Relaxed structures: Nb3ReSe8

In Nb3ReSe8, a fraction x of the Nb atoms was replaced by Sn. Every composition used one cell of 12 atoms with 3 of these sites, and the atoms and the lattice relaxed.

Nb3ReSe8 (Cm), relaxed in rev-vdW-DF2 (VASP):
{"group": "Cm", "cell": {"a": 12.933, "b": 3.395, "c": 11.759, "beta": 98.83}, "sites": [["Nb", "2a", 0.0022, 0.5, 0.7428], ["Nb", "2a", 0.0029, 0, 0.4897], ["Nb", "2a", 0.4998, 0.5, 0.002], ["Re", "2a", 0.001, 0.5, 0.2474], ["Se", "2a", 0.1299, 0, 0.1894], ["Se", "2a", 0.1319, 0.5, 0.9369], ["Se", "2a", 0.1345, 0, 0.6817], ["Se", "2a", 0.135, 0.5, 0.4287], ["Se", "2a", 0.3688, 0, 0.8909], ["Se", "2a", 0.3696, 0.5, 0.6362], ["Se", "2a", 0.3699, 0, 0.3859], ["Se", "2a", 0.3705, 0.5, 0.1469]]}
